Relaxed structures: Fm-3m Al(111) on Fm-3m Cu(111)

13 cells of Al(111) on 16 of Cu(111), with [13-4] along [10-1]; the film is strained by −0.4% and −0.4% in the plane and +0.5% along its normal. The learned potential PET-MAD placed the film on the substrate, for up to three pairs of terminations. DFT then relaxed up to 6 Å on each side of the interface, with the rest of the substrate held and the rest of the film rigid, and the same atoms of each slab alone.

The interface (Al78Cu96), relaxed in r2SCAN+rVV10:
174
Lattice="10.0957 0 0 -5.0479 8.7432 0 0 0 38.4" pbc="T T F"
Cu 1.262 0.724 7.284
Cu 3.787 0.724 7.284
Cu 6.31 0.724 7.284
Cu 8.834 0.724 7.284
Cu 0.001 2.909 7.284
Cu 2.524 2.909 7.284
Cu 5.048 2.909 7.284
Cu 7.572 2.909 7.284
Cu -1.261 5.095 7.284
Cu 1.262 5.095 7.284
Cu 3.786 5.095 7.284
Cu 6.31 5.095 7.284
Cu -2.523 7.281 7.284
Cu 0.001 7.281 7.284
Cu 2.525 7.281 7.284
Cu 5.048 7.281 7.284
Cu 0 1.452 9.312
Cu 2.524 1.452 9.312
Cu 5.048 1.452 9.312
Cu 7.572 1.452 9.312
Cu -1.262 3.638 9.312
Cu 1.262 3.638 9.312
Cu 3.786 3.638 9.312
Cu 6.31 3.638 9.312
Cu -2.524 5.824 9.312
Cu 0 5.824 9.312
Cu 2.524 5.824 9.312
Cu 5.048 5.824 9.312
Cu -3.786 8.009 9.312
Cu -1.262 8.009 9.312
Cu 1.262 8.009 9.312
Cu 3.786 8.009 9.312
Cu 0.005 0.002 11.344
Cu 2.529 0.002 11.344
Cu 5.053 0.002 11.344
Cu 7.577 0.002 11.344
Cu -1.257 2.188 11.344
Cu 1.267 2.188 11.344
Cu 3.791 2.188 11.344
Cu 6.315 2.188 11.344
Cu -2.519 4.374 11.344
Cu 0.005 4.374 11.344
Cu 2.529 4.374 11.344
Cu 5.053 4.374 11.344
Cu -3.781 6.559 11.344
Cu -1.257 6.559 11.344
Cu 1.267 6.559 11.344
Cu 3.791 6.559 11.344
Cu 3.786 0.735 13.394
Cu 6.308 0.714 13.406
Cu 8.834 0.73 13.411
Cu 1.259 0.752 13.404
Cu 0.011 2.919 13.383
Cu 2.543 2.915 13.395
Cu 5.049 2.901 13.388
Cu 7.567 2.897 13.374
Cu -1.249 5.104 13.359
Cu 1.3 5.098 13.379
Cu 3.813 5.098 13.406
Cu 6.317 5.102 13.372
Cu -2.525 7.313 13.37
Cu 0.013 7.285 13.384
Cu 2.541 7.283 13.412
Cu 5.055 7.298 13.405
Cu -1.302 3.636 15.374
Cu 1.288 3.627 15.428
Cu 6.282 3.641 15.397
Cu 0.056 5.784 15.381
Cu -2.504 5.879 15.354
Cu -1.242 8.018 15.418
Cu 5.03 1.437 15.47
Cu 7.523 1.434 15.466
Cu -0.036 1.498 15.477
Cu 2.532 1.475 15.477
Cu 3.809 3.638 15.475
Cu 2.591 5.812 15.477
Cu 5.099 5.869 15.459
Cu 1.276 7.965 15.475
Cu 3.795 8.033 15.493
Cu -3.779 8.087 15.456
Cu 7.502 4.486 17.326
Cu -0.08 4.237 17.396
Cu -1.12 6.493 17.361
Cu 2.669 0.014 17.538
Cu 1.227 2.135 17.549
Cu 8.639 2.225 17.52
Cu 6.212 2.281 17.516
Cu 2.492 4.294 17.543
Cu 5.039 4.494 17.522
Cu 1.33 6.406 17.535
Cu -3.643 6.707 17.481
Cu 0.071 8.695 17.527
Cu -0.022 0.083 17.568
Cu 3.787 2.212 17.611
Cu 3.878 6.609 17.58
Cu 2.49 8.707 17.591
Al 1.415 0.032 19.631
Al 4.131 0.728 19.645
Al 7.042 1.378 19.628
Al -0.304 2.107 19.626
Al 5.05 3.305 19.643
Al -2.264 4.002 19.616
Al 0.375 4.952 19.616
Al 3.029 5.49 19.633
Al 5.69 5.965 19.622
Al -1.779 6.808 19.612
Al 1.056 7.581 19.632
Al 2.32 2.824 19.655
Al 3.826 8.107 19.657
Al 5.759 0.295 21.926
Al 8.51 0.959 21.928
Al 1.127 1.641 21.927
Al 3.834 2.296 21.933
Al 6.575 2.957 21.922
Al -0.798 3.666 21.92
Al 1.893 4.345 21.923
Al 4.607 4.966 21.924
Al -2.78 5.644 21.913
Al -0.076 6.368 21.92
Al 2.652 7.019 21.93
Al 5.374 7.662 21.925
Al -2.024 8.352 21.926
Al -0.07 0.491 24.22
Al 2.648 1.164 24.22
Al 5.366 1.836 24.22
Al 8.084 2.509 24.22
Al 0.706 3.181 24.22
Al 3.424 3.854 24.22
Al 6.143 4.526 24.22
Al -1.235 5.199 24.22
Al 1.483 5.871 24.22
Al 4.201 6.544 24.22
Al -3.177 7.216 24.22
Al -0.459 7.889 24.22
Al 2.26 8.562 24.22
Al 1.483 0.043 26.528
Al 4.201 0.715 26.528
Al 6.919 1.388 26.528
Al -0.459 2.06 26.528
Al 2.26 2.733 26.528
Al 4.978 3.405 26.528
Al 7.696 4.078 26.528
Al 0.318 4.75 26.528
Al 3.036 5.423 26.528
Al 5.754 6.096 26.528
Al -1.624 6.768 26.528
Al 1.095 7.441 26.528
Al 3.813 8.113 26.528
Al 5.758 0.262 28.833
Al 8.476 0.935 28.833
Al 1.098 1.608 28.833
Al 3.816 2.28 28.833
Al 6.534 2.953 28.833
Al -0.844 3.625 28.833
Al 1.875 4.298 28.833
Al 4.593 4.97 28.833
Al -2.785 5.643 28.833
Al -0.067 6.315 28.833
Al 2.651 6.988 28.833
Al 5.369 7.66 28.833
Al -2.008 8.333 28.833
Al -0.069 0.48 31.158
Al 2.649 1.153 31.158
Al 5.367 1.825 31.158
Al 8.085 2.498 31.158
Al 0.708 3.17 31.158
Al 3.426 3.843 31.158
Al 6.144 4.516 31.158
Al -1.234 5.188 31.158
Al 1.484 5.861 31.158
Al 4.202 6.533 31.158
Al -3.175 7.206 31.158
Al -0.457 7.878 31.158
Al 2.261 8.551 31.158

The strained slab of Fm-3m Al(111) alone (Al78), relaxed in r2SCAN+rVV10:
78
Lattice="10.0957 0 0 -5.0479 8.7432 0 0 0 25.6" pbc="T T F"
Al 1.502 0.084 7.039
Al 4.22 0.756 7.039
Al 6.938 1.429 7.039
Al -0.439 2.101 7.039
Al 2.279 2.774 7.039
Al 4.997 3.446 7.039
Al 7.715 4.119 7.039
Al 0.337 4.791 7.039
Al 3.055 5.464 7.039
Al 5.773 6.136 7.039
Al -1.604 6.809 7.039
Al 1.114 7.481 7.039
Al 3.832 8.154 7.039
Al 5.766 0.295 9.369
Al 8.484 0.968 9.369
Al 1.106 1.641 9.369
Al 3.824 2.313 9.369
Al 6.542 2.986 9.369
Al -0.835 3.658 9.369
Al 1.883 4.331 9.369
Al 4.601 5.003 9.369
Al -2.777 5.676 9.369
Al -0.059 6.348 9.369
Al 2.659 7.021 9.369
Al 5.377 7.693 9.369
Al -2 8.366 9.369
Al -0.053 0.517 11.646
Al 2.665 1.19 11.646
Al 5.383 1.863 11.646
Al 8.101 2.535 11.646
Al 0.724 3.208 11.646
Al 3.442 3.88 11.646
Al 6.16 4.553 11.646
Al -1.218 5.225 11.646
Al 1.5 5.898 11.646
Al 4.218 6.57 11.646
Al -3.159 7.243 11.646
Al -0.441 7.915 11.646
Al 2.277 8.588 11.646
Al 1.5 0.069 13.955
Al 4.218 0.742 13.955
Al 6.936 1.414 13.955
Al -0.441 2.087 13.955
Al 2.277 2.759 13.955
Al 4.995 3.432 13.955
Al 7.713 4.104 13.955
Al 0.335 4.777 13.955
Al 3.053 5.449 13.955
Al 5.771 6.122 13.955
Al -1.606 6.795 13.955
Al 1.112 7.467 13.955
Al 3.83 8.14 13.955
Al 5.775 0.289 16.259
Al 8.493 0.961 16.259
Al 1.115 1.634 16.259
Al 3.833 2.307 16.259
Al 6.551 2.979 16.259
Al -0.826 3.652 16.259
Al 1.892 4.324 16.259
Al 4.61 4.997 16.259
Al -2.768 5.669 16.259
Al -0.05 6.342 16.259
Al 2.668 7.014 16.259
Al 5.386 7.687 16.259
Al -1.991 8.36 16.259
Al -0.052 0.507 18.584
Al 2.666 1.179 18.584
Al 5.384 1.852 18.584
Al 8.102 2.524 18.584
Al 0.725 3.197 18.584
Al 3.443 3.869 18.584
Al 6.161 4.542 18.584
Al -1.217 5.214 18.584
Al 1.501 5.887 18.584
Al 4.219 6.56 18.584
Al -3.158 7.232 18.584
Al -0.44 7.905 18.584
Al 2.278 8.577 18.584
